Relaxed structures: Zn0.1875Cd0.8125Se/Cd0.625Mg0.375S0.4375Se0.5625 on Zn0.25Cd0.75Se(001)

Each layer is strained to the substrate's lattice, and an alloy is one quasirandom cell.

Bulk Cd0.625Mg0.375S0.4375Se0.5625, strained in its (001) plane (10 Cd, 6 Mg, 7 S and 9 Se atoms), relaxed in r2SCAN+rVV10:
32
Lattice="8.4825 0 0 0 8.4825 0 0 0 11.6417" pbc="T T T"
Mg 4.158 0.024 0.637
Cd 4.183 4.226 0.613
Cd 0.069 4.276 0.689
Cd 0.057 8.448 0.731
Se 6.343 4.262 2.148
S 2.201 8.466 2.107
Se 6.275 8.461 2.087
S 2.151 4.258 2.151
Cd 2.148 2.11 3.525
Cd 6.344 2.093 3.649
Cd 2.198 6.373 3.589
Cd 6.289 6.39 3.721
Se 0.041 2.043 5.117
Se 0.041 6.428 5.138
Se 4.205 2.107 5.185
S 4.202 6.379 5.194
Mg 4.237 4.307 6.51
Cd 0.009 4.226 6.604
Mg 4.165 8.418 6.578
Mg 0.066 0.004 6.672
S 2.146 0.042 7.994
Se 6.332 0.038 7.985
Se 2.21 4.204 8.061
Se 6.28 4.21 8.059
Mg 2.209 2.038 9.441
Mg 6.275 2.097 9.515
Cd 2.138 6.433 9.47
Cd 6.343 6.39 9.558
Se 0.028 2.106 10.808
S 4.212 2.051 10.872
S 0.03 6.376 10.897
S 4.207 6.436 10.962

A superlattice of the two layers (37 Cd, 7 Mg, 10 S, 38 Se and 4 Zn atoms), relaxed in r2SCAN:
96
Lattice="8.4825 0 0 0 8.4825 0 0 0 35.6758" pbc="T T T"
Cd 0.015 4.247 0.732
Cd 4.229 4.295 0.789
Cd 4.232 8.432 0.803
Zn 0.019 8.472 0.777
Se 1.994 8.472 2.23
Se 6.496 8.472 2.197
Se 2.098 4.252 2.328
Se 6.388 4.251 2.297
Cd 2.042 2.093 3.827
Cd 6.445 2.092 3.805
Cd 2.033 6.391 3.849
Cd 6.455 6.391 3.828
Se 4.249 2.113 5.261
Se 4.249 6.37 5.268
Se 8.478 2.121 5.502
Se 8.478 6.363 5.525
Zn -0.001 0.007 6.814
Cd 4.243 0.002 6.815
Cd 4.243 4.239 6.814
Zn 8.481 4.237 6.825
Se 2.006 0.002 8.218
Se 6.478 0.002 8.218
Se 2.001 4.241 8.244
Se 6.482 4.241 8.245
Cd 2.046 2.106 9.799
Cd 6.435 2.106 9.795
Cd 2.046 6.377 9.799
Cd 6.435 6.377 9.794
Se 4.243 2.123 11.254
Se 4.243 6.36 11.258
Se 8.478 2.013 11.46
Se 8.478 6.471 11.461
Cd 4.248 0.003 12.821
Cd 4.249 4.239 12.819
Zn 8.476 0.002 12.873
Cd 8.472 4.241 12.88
Se 2.022 0.007 14.261
Se 6.46 0.006 14.289
Se 2.142 4.237 14.388
Se 6.338 4.237 14.421
Cd 2.1 2.083 15.892
Cd 6.376 2.081 15.931
Cd 2.114 6.402 15.873
Cd 6.363 6.403 15.914
Se 4.221 2.046 17.465
Se 0.016 2.116 17.496
Se 0.016 6.37 17.456
Se 4.221 6.438 17.454
Cd 4.191 4.246 18.928
Cd 0.054 4.262 19.033
Mg 4.16 8.479 18.977
Cd 0.057 8.464 19.051
S 2.2 8.463 20.425
Se 6.276 8.459 20.407
S 2.154 4.264 20.468
Se 6.334 4.267 20.486
Cd 2.156 2.114 21.833
Cd 2.19 6.373 21.905
Cd 6.333 2.091 21.963
Cd 6.293 6.396 22.043
Se 0.042 2.04 23.41
Se 4.201 2.11 23.495
Se 0.041 6.433 23.451
S 4.198 6.385 23.499
Mg 4.232 4.315 24.793
Cd 0.003 4.221 24.89
Mg 4.166 8.421 24.864
Mg 0.074 0.011 24.959
S 2.151 0.044 26.263
Se 6.333 0.043 26.251
Se 2.21 4.2 26.328
Se 6.27 4.204 26.328
Mg 2.215 2.038 27.689
Cd 2.143 6.43 27.724
Mg 6.264 2.095 27.775
Cd 6.335 6.39 27.808
Se 0.028 2.107 29.028
S 4.206 2.041 29.122
S 0.029 6.373 29.129
S 4.206 6.424 29.218
Mg 4.165 0.013 30.515
Cd 4.177 4.212 30.507
Cd 0.072 4.27 30.547
Cd 0.059 8.452 30.584
Se 6.284 8.463 31.937
S 2.133 4.253 32.034
Se 6.359 4.253 32.009
S 2.199 8.469 31.957
Cd 2.115 2.094 33.389
Cd 2.184 6.389 33.445
Cd 6.381 2.086 33.499
Cd 6.306 6.391 33.561
Se 0.039 1.993 35.022
Se 4.215 2.12 34.982
S 4.212 6.366 34.988
Se 0.035 6.487 35
